Relaxed structures from a DFT study of these cases:
- the reaction [C5H6O2]H* + Hf(NMe2)4 → [C5H6O2]Hf(NMe2)3* + HNMe2 (Hf(NMe2)4 = tetrakis(dimethylamido)hafnium) at a full inhibitor layer of acetylacetone (enol) (bound by Hacac → C5H7O2* + ½ H2; 2.5 per nm²), less one molecule per cell, on bare Ru(0001)
- tetrakis(dimethylamido)hafnium adsorbed on a full inhibitor layer of acetylacetone (enol) (bound by Hacac → C5H7O2* + ½ H2; 2.5 per nm²), less one molecule per cell, on bare Ru(0001)
- the reaction Hf(NMe2)4 → C8H23HfN4* + H* (by C-H scission; Hf(NMe2)4 = tetrakis(dimethylamido)hafnium) at a full inhibitor layer of acetylacetone (enol) (bound by Hacac → C5H7O2* + ½ H2; 2.5 per nm²), less one molecule per cell, on bare Ru(0001)
- the reaction Hf(NMe2)4 → Hf(NMe2)3* + NMe2* (Hf(NMe2)4 = tetrakis(dimethylamido)hafnium) at a full inhibitor layer of acetylacetone (enol) (bound by Hacac → C5H7O2* + ½ H2; 2.5 per nm²), less one molecule per cell, on bare Ru(0001)
- the reaction Hf(NMe2)4 → Hf(NMe2)3* + NMe2* (Hf(NMe2)4 = tetrakis(dimethylamido)hafnium) at a full inhibitor layer of acetylacetone (enol) (bound by Hacac → C5H7O2* + ½ H2; 2.5 per nm²) on bare Ru(0001)
- the reaction [C5H6O2]H* + Hf(NMe2)4 → [C5H6O2]Hf(NMe2)3* + HNMe2 (Hf(NMe2)4 = tetrakis(dimethylamido)hafnium) at a full inhibitor layer of acetylacetone (enol) (bound by Hacac → C5H7O2* + ½ H2; 2.5 per nm²) on bare Ru(0001)
- tetrakis(dimethylamido)hafnium adsorbed on a full inhibitor layer of acetylacetone (enol) (bound by Hacac → C5H7O2* + ½ H2; 2.5 per nm²) on bare Ru(0001)
- the reaction Hf(NMe2)4 → C8H23HfN4* + H* (by C-H scission; Hf(NMe2)4 = tetrakis(dimethylamido)hafnium) at a full inhibitor layer of acetylacetone (enol) (bound by Hacac → C5H7O2* + ½ H2; 2.5 per nm²) on bare Ru(0001)

They can include metastable forms and reference structures, such as a clean host or a free molecule. Learned potentials proposed many of the starting structures, and made any amorphous part.

A slab (C23H45HfN4O6Ru100), relaxed in r2SCAN+rVV10 with the first 50 atoms held:
179
Lattice="13.485 0 0 -6.7425 11.6784 0 0 0 27.5" pbc="T T F"
Ru 0 1.557 6
Ru 2.697 1.557 6
Ru 5.394 1.557 6
Ru 8.091 1.557 6
Ru 10.788 1.557 6
Ru -1.349 3.893 6
Ru 1.348 3.893 6
Ru 4.045 3.893 6
Ru 6.742 3.893 6
Ru 9.439 3.893 6
Ru -2.697 6.229 6
Ru 0 6.229 6
Ru 2.697 6.229 6
Ru 5.394 6.229 6
Ru 8.091 6.229 6
Ru -4.046 8.564 6
Ru -1.349 8.564 6
Ru 1.348 8.564 6
Ru 4.045 8.564 6
Ru 6.742 8.564 6
Ru -5.394 10.9 6
Ru -2.697 10.9 6
Ru 0 10.9 6
Ru 2.697 10.9 6
Ru 5.394 10.9 6
Ru 1.348 0.779 8.126
Ru 4.045 0.779 8.126
Ru 6.742 0.779 8.126
Ru 9.439 0.779 8.126
Ru 12.136 0.779 8.126
Ru 0 3.114 8.126
Ru 2.697 3.114 8.126
Ru 5.394 3.114 8.126
Ru 8.091 3.114 8.126
Ru 10.788 3.114 8.126
Ru -1.349 5.45 8.126
Ru 1.348 5.45 8.126
Ru 4.045 5.45 8.126
Ru 6.742 5.45 8.126
Ru 9.439 5.45 8.126
Ru -2.697 7.786 8.126
Ru 0 7.786 8.126
Ru 2.697 7.786 8.126
Ru 5.394 7.786 8.126
Ru 8.091 7.786 8.126
Ru -4.046 10.121 8.126
Ru -1.349 10.121 8.126
Ru 1.348 10.121 8.126
Ru 4.045 10.121 8.126
Ru 6.742 10.121 8.126
Ru -0.008 1.562 10.239
Ru 5.388 1.554 10.243
Ru -1.339 3.896 10.249
Ru 4.042 3.898 10.241
Ru 2.708 6.22 10.249
Ru 5.395 6.225 10.242
Ru -1.352 8.566 10.246
Ru 1.351 8.572 10.24
Ru -2.698 10.895 10.245
Ru 0.009 10.915 10.233
Ru 2.719 10.907 10.218
Ru 5.383 10.904 10.249
Ru 2.698 1.543 10.251
Ru 8.104 1.555 10.259
Ru 10.784 1.553 10.251
Ru 1.363 3.9 10.261
Ru 6.752 3.902 10.255
Ru 9.441 3.9 10.254
Ru -2.711 6.231 10.251
Ru 0.012 6.22 10.259
Ru 8.09 6.245 10.256
Ru -4.053 8.558 10.261
Ru 4.045 8.559 10.271
Ru 6.746 8.56 10.278
Ru -5.393 10.898 10.255
Ru 5.427 3.128 12.245
Ru -0.018 7.798 12.249
Ru 1.289 0.788 12.286
Ru 6.705 0.795 12.289
Ru 12.142 0.778 12.282
Ru -0.012 3.105 12.273
Ru 2.699 3.07 12.302
Ru 8.094 3.119 12.32
Ru 10.841 3.108 12.272
Ru -1.332 5.437 12.27
Ru 6.749 5.432 12.281
Ru -2.661 7.777 12.301
Ru 2.674 7.816 12.297
Ru 5.374 7.768 12.321
Ru -4.05 10.131 12.326
Ru -1.32 10.123 12.289
Ru 1.311 10.11 12.295
Ru 4.062 10.14 12.284
Ru 6.698 10.144 12.295
Ru 4.012 0.861 12.376
Ru 9.477 5.426 12.352
Ru 1.298 5.473 12.375
Ru 9.497 0.808 12.473
Ru 4.091 5.383 12.47
Ru 8.067 7.849 12.454
H -2.553 11.014 13.287
H 1.129 0.546 14.225
H 3.186 2.772 14.222
C 3.667 1.737 14.314
O 6.778 0.698 14.395
O 2.571 7.628 14.398
O -2.8 7.702 14.42
C 0.747 10.1 14.398
H 6.556 10.454 14.41
C 1.037 11.499 14.42
C 9.422 1.724 14.467
O 8.334 2.642 14.517
C 9.8 5.495 14.521
C 0.971 5.844 14.543
C 4.797 5.857 14.456
C 2.308 6.32 14.456
C -3.875 6.905 14.471
O 5.05 7.258 14.517
C 8.151 8.933 14.492
C 9.126 0.329 14.565
H 7.525 2.028 14.587
H 6.831 5.062 14.627
C 3.442 5.423 14.552
C 8.31 7.526 14.593
H 4.114 7.652 14.585
H -3.408 9.018 14.579
O -4.171 9.731 14.596
H 4.689 1.919 14.672
H 11.059 3.148 14.683
H -0.296 9.882 14.651
H -2.679 5.215 14.826
H 0.22 6.59 14.8
H 1.464 9.423 14.855
H 1.183 2.175 14.987
H 3.253 4.457 15.002
H 0.817 4.873 15.004
H 9.017 4.896 14.977
H 7.498 6.951 15.012
C 6.955 9.633 15.047
H 3.129 11.34 14.985
C 1.522 1.136 15.127
H 11.41 1.508 15.216
C 10.627 2.268 15.176
H 5.556 4.016 15.224
C 5.863 5.061 15.151
H 6.151 8.93 15.23
N 2.923 1.016 15.279
H 0.968 0.691 15.964
H 7.258 10.126 15.979
H 10.345 2.567 16.194
H 6.028 5.455 16.163
H -0.392 8.715 16.564
H -2.124 8.46 16.695
Hf -3.322 11.394 16.836
H 0.556 10.9 16.896
H 3.361 2.916 16.986
N -1.51 10.461 16.989
C -1.292 9.031 17.111
H -4.164 8.424 17.186
H 6.264 0.588 17.336
C -0.342 11.19 17.456
H 7.599 8.528 17.554
N -4.809 10.341 17.786
C -4.891 8.896 17.852
C 3.631 2.654 18.01
N 3.66 1.219 18.171
H 4.61 3.108 18.234
H -1.154 8.727 18.161
H 6.644 10.708 18.269
H -0.141 10.985 18.519
H 1.025 0.361 18.624
C -5.824 10.952 18.62
H 2.901 3.123 18.688
H -4.701 8.524 18.87
C 3.995 0.846 19.533
H -2.72 11.435 19.642
H -5.755 10.605 19.662
H 4.979 1.236 19.831
H 3.256 1.233 20.25

A slab (C23H45HfN4O6Ru100), relaxed in r2SCAN+rVV10 with the first 50 atoms held:
179
Lattice="13.485 0 0 -6.7425 11.6784 0 0 0 27.5" pbc="T T F"
Ru 0 1.557 6
Ru 2.697 1.557 6
Ru 5.394 1.557 6
Ru 8.091 1.557 6
Ru 10.788 1.557 6
Ru -1.349 3.893 6
Ru 1.348 3.893 6
Ru 4.045 3.893 6
Ru 6.742 3.893 6
Ru 9.439 3.893 6
Ru -2.697 6.229 6
Ru 0 6.229 6
Ru 2.697 6.229 6
Ru 5.394 6.229 6
Ru 8.091 6.229 6
Ru -4.046 8.564 6
Ru -1.349 8.564 6
Ru 1.348 8.564 6
Ru 4.045 8.564 6
Ru 6.742 8.564 6
Ru -5.394 10.9 6
Ru -2.697 10.9 6
Ru 0 10.9 6
Ru 2.697 10.9 6
Ru 5.394 10.9 6
Ru 1.348 0.779 8.126
Ru 4.045 0.779 8.126
Ru 6.742 0.779 8.126
Ru 9.439 0.779 8.126
Ru 12.136 0.779 8.126
Ru 0 3.114 8.126
Ru 2.697 3.114 8.126
Ru 5.394 3.114 8.126
Ru 8.091 3.114 8.126
Ru 10.788 3.114 8.126
Ru -1.349 5.45 8.126
Ru 1.348 5.45 8.126
Ru 4.045 5.45 8.126
Ru 6.742 5.45 8.126
Ru 9.439 5.45 8.126
Ru -2.697 7.786 8.126
Ru 0 7.786 8.126
Ru 2.697 7.786 8.126
Ru 5.394 7.786 8.126
Ru 8.091 7.786 8.126
Ru -4.046 10.121 8.126
Ru -1.349 10.121 8.126
Ru 1.348 10.121 8.126
Ru 4.045 10.121 8.126
Ru 6.742 10.121 8.126
Ru 2.698 1.543 10.248
Ru -0.007 1.562 10.239
Ru 5.388 1.554 10.244
Ru -1.339 3.896 10.25
Ru 4.043 3.899 10.24
Ru 2.708 6.22 10.249
Ru 5.395 6.225 10.241
Ru -1.351 8.565 10.244
Ru 1.351 8.574 10.241
Ru -2.697 10.895 10.241
Ru 0.009 10.914 10.233
Ru 2.718 10.907 10.22
Ru 5.383 10.905 10.248
Ru 8.103 1.555 10.259
Ru 10.784 1.554 10.25
Ru 1.363 3.9 10.26
Ru 6.752 3.902 10.255
Ru 9.442 3.9 10.255
Ru -2.71 6.23 10.25
Ru 0.011 6.221 10.259
Ru 8.091 6.244 10.258
Ru -4.052 8.558 10.26
Ru 4.045 8.558 10.271
Ru 6.744 8.561 10.277
Ru -5.394 10.899 10.256
Ru 5.427 3.129 12.245
Ru 1.289 0.787 12.287
Ru 6.706 0.795 12.29
Ru 12.144 0.777 12.281
Ru -0.011 3.104 12.273
Ru 2.702 3.069 12.3
Ru 8.094 3.12 12.32
Ru 10.843 3.109 12.273
Ru -1.332 5.438 12.271
Ru 6.749 5.432 12.28
Ru -2.66 7.78 12.3
Ru -0.018 7.8 12.25
Ru 2.674 7.818 12.298
Ru 5.373 7.768 12.321
Ru -4.045 10.133 12.319
Ru -1.329 10.129 12.284
Ru 1.311 10.11 12.299
Ru 4.062 10.14 12.284
Ru 6.695 10.144 12.297
Ru 4.013 0.853 12.382
Ru 9.478 5.429 12.352
Ru 1.299 5.474 12.373
Ru 8.068 7.844 12.442
Ru 9.497 0.811 12.469
Ru 4.092 5.384 12.472
H -2.501 11.041 13.326
H 1.158 0.533 14.236
H 3.192 2.788 14.207
C 3.675 1.753 14.309
O 6.787 0.7 14.399
O 2.575 7.63 14.399
O -2.797 7.71 14.421
C 0.769 10.105 14.413
H 6.541 10.456 14.406
C 1.049 11.504 14.427
C 9.426 1.735 14.464
O 8.334 2.646 14.515
C 9.796 5.506 14.522
C 0.976 5.848 14.542
C 4.802 5.863 14.455
C 2.313 6.323 14.459
C -3.874 6.917 14.472
O 5.053 7.266 14.514
C 8.153 8.947 14.486
C 9.137 0.339 14.564
H 7.528 2.026 14.586
H 6.837 5.07 14.621
C 3.448 5.427 14.554
C 8.311 7.541 14.588
H 4.116 7.658 14.583
H -3.41 9.037 14.567
O -4.173 9.744 14.567
H 4.696 1.945 14.665
H 11.067 3.16 14.665
H -0.27 9.875 14.663
H -2.685 5.223 14.832
H 0.225 6.594 14.799
H 1.495 9.436 14.866
H 1.184 2.181 14.959
H 3.261 4.462 15.007
H 0.821 4.876 15.001
H 9.01 4.911 14.977
H 7.497 6.969 15.005
C 6.961 9.649 15.048
H 3.145 11.354 14.983
C 1.532 1.149 15.127
H 11.413 1.525 15.216
C 10.632 2.286 15.167
H 5.565 4.027 15.233
C 5.872 5.072 15.151
N 2.935 1.051 15.294
H 6.164 8.942 15.256
H 0.977 0.718 15.97
H 7.277 10.16 15.965
H 10.349 2.597 16.18
H 6.042 5.474 16.158
H -0.37 8.818 16.602
H -2.107 8.583 16.663
H 0.59 10.989 16.929
Hf -3.28 11.51 16.9
H 3.3 3.025 16.992
C -1.284 9.126 17.129
N -1.476 10.563 17.051
H -4.125 8.52 17.238
H 6.32 0.664 17.454
C -0.292 11.261 17.523
H 7.634 8.624 17.587
N -4.783 10.442 17.806
C -4.86 8.998 17.89
C 3.587 2.793 18.019
N 3.693 1.364 18.198
H 4.541 3.301 18.232
H -1.187 8.781 18.171
H 6.66 10.809 18.239
H 1.025 0.471 18.6
H -0.069 11.008 18.571
C -5.818 11.062 18.61
H 2.835 3.232 18.693
H -4.681 8.639 18.915
C 4.056 1.02 19.561
H -5.771 10.731 19.658
H -2.606 11.613 19.68
H 5.023 1.458 19.846
H 3.305 1.377 20.281

A slab (C23H45HfN4O6Ru100), relaxed in r2SCAN+rVV10 with the first 50 atoms held:
179
Lattice="13.485 0 0 -6.7425 11.6784 0 0 0 27.5" pbc="T T F"
Ru 0 1.557 6
Ru 2.697 1.557 6
Ru 5.394 1.557 6
Ru 8.091 1.557 6
Ru 10.788 1.557 6
Ru -1.349 3.893 6
Ru 1.348 3.893 6
Ru 4.045 3.893 6
Ru 6.742 3.893 6
Ru 9.439 3.893 6
Ru -2.697 6.229 6
Ru 0 6.229 6
Ru 2.697 6.229 6
Ru 5.394 6.229 6
Ru 8.091 6.229 6
Ru -4.046 8.564 6
Ru -1.349 8.564 6
Ru 1.348 8.564 6
Ru 4.045 8.564 6
Ru 6.742 8.564 6
Ru -5.394 10.9 6
Ru -2.697 10.9 6
Ru 0 10.9 6
Ru 2.697 10.9 6
Ru 5.394 10.9 6
Ru 1.348 0.779 8.126
Ru 4.045 0.779 8.126
Ru 6.742 0.779 8.126
Ru 9.439 0.779 8.126
Ru 12.136 0.779 8.126
Ru 0 3.114 8.126
Ru 2.697 3.114 8.126
Ru 5.394 3.114 8.126
Ru 8.091 3.114 8.126
Ru 10.788 3.114 8.126
Ru -1.349 5.45 8.126
Ru 1.348 5.45 8.126
Ru 4.045 5.45 8.126
Ru 6.742 5.45 8.126
Ru 9.439 5.45 8.126
Ru -2.697 7.786 8.126
Ru 0 7.786 8.126
Ru 2.697 7.786 8.126
Ru 5.394 7.786 8.126
Ru 8.091 7.786 8.126
Ru -4.046 10.121 8.126
Ru -1.349 10.121 8.126
Ru 1.348 10.121 8.126
Ru 4.045 10.121 8.126
Ru 6.742 10.121 8.126
Ru 8.091 1.546 10.234
Ru 10.79 1.56 10.246
Ru -1.352 3.891 10.241
Ru 1.358 3.898 10.247
Ru 4.04 3.89 10.24
Ru 2.712 6.213 10.245
Ru 5.395 6.228 10.241
Ru 1.338 8.553 10.234
Ru 2.695 10.896 10.197
Ru 5.408 1.538 10.26
Ru 0.003 1.555 10.252
Ru 2.692 1.558 10.25
Ru 6.742 3.882 10.254
Ru 9.439 3.899 10.254
Ru -2.717 6.23 10.257
Ru 0.01 6.219 10.254
Ru 8.093 6.245 10.25
Ru -4.056 8.563 10.265
Ru -1.346 8.561 10.252
Ru 4.048 8.554 10.273
Ru 6.748 8.556 10.284
Ru -5.393 10.898 10.256
Ru -2.713 10.903 10.251
Ru 0.003 10.931 10.266
Ru 5.392 10.902 10.257
Ru 1.349 0.801 12.296
Ru 4.079 0.757 12.328
Ru 9.445 0.775 12.314
Ru 12.169 0.812 12.29
Ru 0.002 3.082 12.289
Ru 2.675 3.091 12.279
Ru 5.433 3.136 12.274
Ru 8.078 3.129 12.281
Ru 10.815 3.107 12.287
Ru -1.333 5.419 12.269
Ru 6.753 5.41 12.275
Ru -2.656 7.779 12.294
Ru -0.016 7.804 12.259
Ru 2.654 7.796 12.283
Ru 5.361 7.762 12.325
Ru -1.334 10.103 12.264
Ru 1.333 10.097 12.292
Ru 4.055 10.146 12.312
Ru -4.051 10.155 12.319
Ru 6.711 10.161 12.288
Ru 9.458 5.409 12.373
Ru 1.297 5.457 12.373
Ru 4.109 5.356 12.49
Ru 8.058 7.884 12.512
Ru 6.689 0.842 12.65
C 2.573 10.974 13.945
N 5.138 0.632 14.106
H 1.683 10.288 14.188
H -1.388 10.149 14.26
C 2.218 6.292 14.436
O 2.469 7.608 14.384
H 3.499 10.506 14.363
C 9.036 0.651 14.463
O 7.746 1.011 14.527
H 4.785 2.652 14.525
C 3.359 5.396 14.538
C 0.89 5.8 14.535
C 4.715 5.85 14.508
C 9.5 6.794 14.5
O 4.932 7.259 14.531
O -2.854 7.603 14.511
C 8.068 8.865 14.494
C 9.728 5.402 14.555
C 8.22 7.438 14.613
H 3.981 7.635 14.568
H 6.716 10.559 14.565
H -3.196 8.541 14.671
H 6.711 4.995 14.803
H -2.751 5.108 14.844
H 0.126 6.538 14.779
H 5.937 8.969 14.83
O -4.267 9.665 14.827
C -1.416 11.086 14.865
H 3.163 4.415 14.96
H 0.745 4.824 14.986
H 8.941 4.794 14.986
H 7.4 6.844 14.981
C 6.828 9.555 15.015
H 1.87 0.844 15.051
C 4.963 1.716 15.065
H 11.014 1.021 15.283
C 9.982 1.352 15.304
C 5.755 5.134 15.323
H -0.467 11.125 15.412
H 0.27 1.407 15.528
H 7.863 2.289 15.539
H 5.41 4.142 15.596
H -2.23 10.95 15.582
H 4.085 1.52 15.695
H 5.836 1.82 15.719
C 1.294 1.247 15.899
H 1.72 2.236 16.132
C 9.636 2.379 16.122
H 6.806 9.724 16.113
O 8.374 2.851 16.186
H 5.936 5.692 16.249
H 11.608 2.799 16.825
Hf -4.556 10.234 16.824
H 10.464 4.156 16.948
H 6.881 7.729 16.928
N 1.331 0.356 17.045
C 10.576 3.073 17.04
H -1.022 9.374 17.156
H -2.502 8.415 17.266
C -1.958 9.253 17.722
N -2.76 10.463 17.713
H 5.607 0.132 17.824
H -0.522 0.945 17.87
C 7.163 7.844 17.974
H 10.349 2.816 18.08
C 0.536 0.844 18.151
N 8.082 8.951 18.162
H 4.028 0.788 18.301
H 7.611 6.895 18.303
C -2.083 11.577 18.332
H 0.883 1.832 18.485
H 6.24 7.988 18.554
H -1.696 8.949 18.745
H 0.595 0.159 19
H -1.839 11.363 19.384
C -5.061 9.07 19.572
H -4.351 9.882 19.736
H -4.609 8.142 19.953
H 7.53 9.268 20.18

A slab (C15H21O6Ru100), relaxed in r2SCAN+rVV10 with the first 50 atoms held:
142
Lattice="13.485 0 0 -6.7425 11.6784 0 0 0 25" pbc="T T F"
Ru 0 1.557 6
Ru 2.697 1.557 6
Ru 5.394 1.557 6
Ru 8.091 1.557 6
Ru 10.788 1.557 6
Ru -1.349 3.893 6
Ru 1.348 3.893 6
Ru 4.045 3.893 6
Ru 6.742 3.893 6
Ru 9.439 3.893 6
Ru -2.697 6.229 6
Ru 0 6.229 6
Ru 2.697 6.229 6
Ru 5.394 6.229 6
Ru 8.091 6.229 6
Ru -4.046 8.564 6
Ru -1.349 8.564 6
Ru 1.348 8.564 6
Ru 4.045 8.564 6
Ru 6.742 8.564 6
Ru -5.394 10.9 6
Ru -2.697 10.9 6
Ru 0 10.9 6
Ru 2.697 10.9 6
Ru 5.394 10.9 6
Ru 1.348 0.779 8.126
Ru 4.045 0.779 8.126
Ru 6.742 0.779 8.126
Ru 9.439 0.779 8.126
Ru 12.136 0.779 8.126
Ru 0 3.114 8.126
Ru 2.697 3.114 8.126
Ru 5.394 3.114 8.126
Ru 8.091 3.114 8.126
Ru 10.788 3.114 8.126
Ru -1.349 5.45 8.126
Ru 1.348 5.45 8.126
Ru 4.045 5.45 8.126
Ru 6.742 5.45 8.126
Ru 9.439 5.45 8.126
Ru -2.697 7.786 8.126
Ru 0 7.786 8.126
Ru 2.697 7.786 8.126
Ru 5.394 7.786 8.126
Ru 8.091 7.786 8.126
Ru -4.046 10.121 8.126
Ru -1.349 10.121 8.126
Ru 1.348 10.121 8.126
Ru 4.045 10.121 8.126
Ru 6.742 10.121 8.126
Ru 5.391 1.561 10.25
Ru -1.345 3.893 10.247
Ru 1.353 3.897 10.241
Ru 4.043 3.896 10.243
Ru 6.748 3.894 10.25
Ru 2.707 6.22 10.245
Ru 5.396 6.226 10.238
Ru -1.354 8.568 10.247
Ru 1.352 8.573 10.247
Ru -2.705 10.905 10.249
Ru 0.012 10.912 10.242
Ru 2.714 10.904 10.226
Ru 0.003 1.554 10.254
Ru 2.692 1.553 10.252
Ru 8.099 1.551 10.261
Ru 10.787 1.552 10.252
Ru 9.439 3.898 10.257
Ru -2.709 6.229 10.251
Ru 0.008 6.218 10.258
Ru 8.091 6.241 10.264
Ru -4.053 8.56 10.258
Ru 4.044 8.558 10.274
Ru 6.743 8.567 10.28
Ru -5.399 10.899 10.251
Ru 5.383 10.904 10.259
Ru 1.337 0.805 12.293
Ru 4.015 0.812 12.282
Ru 6.69 0.78 12.295
Ru 12.168 0.773 12.292
Ru 0.015 3.083 12.287
Ru 2.704 3.067 12.282
Ru 5.373 3.094 12.267
Ru 8.089 3.109 12.32
Ru 10.839 3.106 12.279
Ru -1.332 5.433 12.271
Ru 6.746 5.424 12.279
Ru -2.654 7.78 12.296
Ru -0.012 7.789 12.252
Ru 2.674 7.806 12.303
Ru 5.375 7.772 12.329
Ru -1.354 10.139 12.261
Ru 1.306 10.101 12.316
Ru 4.068 10.13 12.291
Ru -4.032 10.154 12.313
Ru 6.695 10.156 12.309
Ru 4.087 5.375 12.432
Ru 9.477 5.425 12.35
Ru 1.3 5.455 12.361
Ru 8.067 7.824 12.42
Ru 9.495 0.803 12.462
O 6.767 0.652 14.399
C 4.806 5.809 14.431
C 2.316 6.235 14.447
O 2.567 7.547 14.402
O -2.759 7.724 14.411
C 0.776 10.065 14.446
C 1.036 11.468 14.443
C 9.393 1.722 14.458
O 8.295 2.625 14.505
H 6.87 5.084 14.529
C 3.459 5.343 14.52
C 9.789 5.537 14.514
C 0.984 5.75 14.54
C -3.849 6.956 14.462
O 5.044 7.21 14.526
C 8.21 9.015 14.467
O -4.116 9.797 14.478
C 9.122 0.323 14.561
H 7.492 2.003 14.58
H 11.022 3.165 14.61
H 4.103 7.592 14.596
C 8.347 7.606 14.574
H -3.36 9.106 14.554
H 6.778 10.656 14.559
H -0.256 9.807 14.702
H -2.7 5.239 14.835
H 0.232 6.487 14.815
H 3.287 4.344 14.908
H 1.516 9.407 14.89
H 0.841 4.767 14.978
H 8.993 4.965 14.981
H 7.524 7.056 15.011
H 3.14 11.353 14.983
C 10.6 2.296 15.136
H 5.641 3.955 15.091
C 5.907 5.014 15.066
C 7.064 9.736 15.101
H 11.39 1.548 15.199
H 6.199 9.086 15.196
H 10.325 2.637 16.142
H 6.085 5.369 16.089
H 7.386 10.075 16.093

A slab (C23H45HfN4O6Ru100), relaxed in r2SCAN+rVV10 with the first 50 atoms held:
179
Lattice="13.485 0 0 -6.7425 11.6784 0 0 0 27.5" pbc="T T F"
Ru 0 1.557 6
Ru 2.697 1.557 6
Ru 5.394 1.557 6
Ru 8.091 1.557 6
Ru 10.788 1.557 6
Ru -1.349 3.893 6
Ru 1.348 3.893 6
Ru 4.045 3.893 6
Ru 6.742 3.893 6
Ru 9.439 3.893 6
Ru -2.697 6.229 6
Ru 0 6.229 6
Ru 2.697 6.229 6
Ru 5.394 6.229 6
Ru 8.091 6.229 6
Ru -4.046 8.564 6
Ru -1.349 8.564 6
Ru 1.348 8.564 6
Ru 4.045 8.564 6
Ru 6.742 8.564 6
Ru -5.394 10.9 6
Ru -2.697 10.9 6
Ru 0 10.9 6
Ru 2.697 10.9 6
Ru 5.394 10.9 6
Ru 1.348 0.779 8.126
Ru 4.045 0.779 8.126
Ru 6.742 0.779 8.126
Ru 9.439 0.779 8.126
Ru 12.136 0.779 8.126
Ru 0 3.114 8.126
Ru 2.697 3.114 8.126
Ru 5.394 3.114 8.126
Ru 8.091 3.114 8.126
Ru 10.788 3.114 8.126
Ru -1.349 5.45 8.126
Ru 1.348 5.45 8.126
Ru 4.045 5.45 8.126
Ru 6.742 5.45 8.126
Ru 9.439 5.45 8.126
Ru -2.697 7.786 8.126
Ru 0 7.786 8.126
Ru 2.697 7.786 8.126
Ru 5.394 7.786 8.126
Ru 8.091 7.786 8.126
Ru -4.046 10.121 8.126
Ru -1.349 10.121 8.126
Ru 1.348 10.121 8.126
Ru 4.045 10.121 8.126
Ru 6.742 10.121 8.126
Ru 5.393 1.561 10.248
Ru -1.347 3.895 10.249
Ru 1.356 3.896 10.244
Ru 4.042 3.892 10.239
Ru 6.745 3.89 10.248
Ru 2.706 6.22 10.246
Ru 5.391 6.225 10.238
Ru 1.35 8.571 10.244
Ru 0.006 10.916 10.239
Ru 2.715 10.908 10.224
Ru 0.002 1.553 10.25
Ru 2.688 1.555 10.258
Ru 8.098 1.551 10.263
Ru 10.786 1.554 10.253
Ru 9.44 3.897 10.257
Ru -2.706 6.233 10.255
Ru 0.005 6.22 10.259
Ru 8.092 6.236 10.263
Ru -4.049 8.565 10.26
Ru -1.355 8.569 10.251
Ru 4.045 8.557 10.274
Ru 6.74 8.564 10.278
Ru -5.39 10.896 10.256
Ru -2.71 10.899 10.251
Ru 5.386 10.906 10.258
Ru 1.337 0.785 12.302
Ru 4.01 0.793 12.304
Ru 6.691 0.776 12.304
Ru 12.174 0.774 12.296
Ru 0.013 3.085 12.287
Ru 2.695 3.078 12.281
Ru 5.382 3.099 12.265
Ru 8.086 3.112 12.321
Ru 10.84 3.109 12.28
Ru -1.337 5.433 12.274
Ru 6.741 5.418 12.27
Ru 9.46 5.436 12.348
Ru -2.673 7.806 12.326
Ru -0.015 7.794 12.252
Ru 2.669 7.804 12.303
Ru 5.378 7.773 12.328
Ru 8.088 7.816 12.348
Ru -1.375 10.139 12.262
Ru 1.319 10.102 12.3
Ru 4.069 10.13 12.288
Ru -4.032 10.166 12.299
Ru 6.712 10.154 12.312
Ru 4.088 5.368 12.44
Ru 1.295 5.454 12.369
Ru 9.501 0.809 12.466
O 6.811 0.63 14.42
C 4.787 5.803 14.435
C 2.294 6.217 14.449
O 2.542 7.532 14.407
O -2.759 7.722 14.411
C 0.886 10.062 14.423
C 1.105 11.472 14.438
H 3.792 1.229 14.516
C 9.422 1.756 14.45
O 8.308 2.641 14.513
C 3.441 5.33 14.52
C 9.659 5.613 14.512
C -3.889 7.051 14.464
O 5.016 7.204 14.531
H 6.744 10.547 14.495
C 9.176 0.353 14.568
H 7.518 2.009 14.587
H 11.023 3.234 14.6
H 6.855 5.112 14.557
C 0.964 5.731 14.55
H 4.07 7.581 14.59
C 8.319 7.756 14.578
H -0.142 9.77 14.645
H -2.847 5.267 14.84
H 0.206 6.467 14.815
H 7.44 7.147 14.762
H 3.272 4.331 14.908
H 1.635 9.421 14.875
H 0.818 4.747 14.985
H 8.838 5.087 14.99
H 3.209 11.396 14.983
C 10.622 2.353 15.124
H 5.645 3.962 15.103
C 5.891 5.025 15.086
H 6.034 9.02 15.128
C 8.196 9.086 15.073
H 11.428 1.62 15.178
C 6.855 9.719 15.237
H 1.725 2.373 15.44
O -4.284 9.774 15.459
H 4.699 0.169 15.601
C 4.079 1.083 15.589
H -2.033 9.11 15.811
H 4.754 1.913 15.854
H 10.343 2.685 16.132
H 6.052 5.384 16.111
H 6.824 10.236 16.2
N 2.934 0.978 16.443
C 2.095 2.146 16.454
H 2.638 3.032 16.821
N -2.009 9.29 16.822
H -0.353 10.6 16.842
H -3.406 7.725 17.04
H 0.073 8.88 16.964
H 1.229 1.99 17.1
H -1.723 7.222 17.233
C -0.651 9.643 17.269
Hf -3.692 10.824 17.254
C -2.439 8.022 17.445
H 7.939 8.221 17.559
H 4.98 1.409 18.177
H 6.453 8.938 18.181
C 7.541 8.88 18.334
N -5.323 10.184 18.288
H -0.655 9.732 18.353
H -2.515 8.158 18.526
N -2.653 11.358 18.97
C 5.007 0.793 19.078
H 6.51 11.253 19.069
H 6.05 0.464 19.231
H 1.344 0.368 19.264
H 7.704 8.391 19.307
C -5.908 11.079 19.27
H 4.755 1.439 19.933
H -3.381 9.781 20.149
C -2.642 10.585 20.191
H -5.827 10.672 20.289
H -1.657 10.13 20.399
H -2.88 11.212 21.065
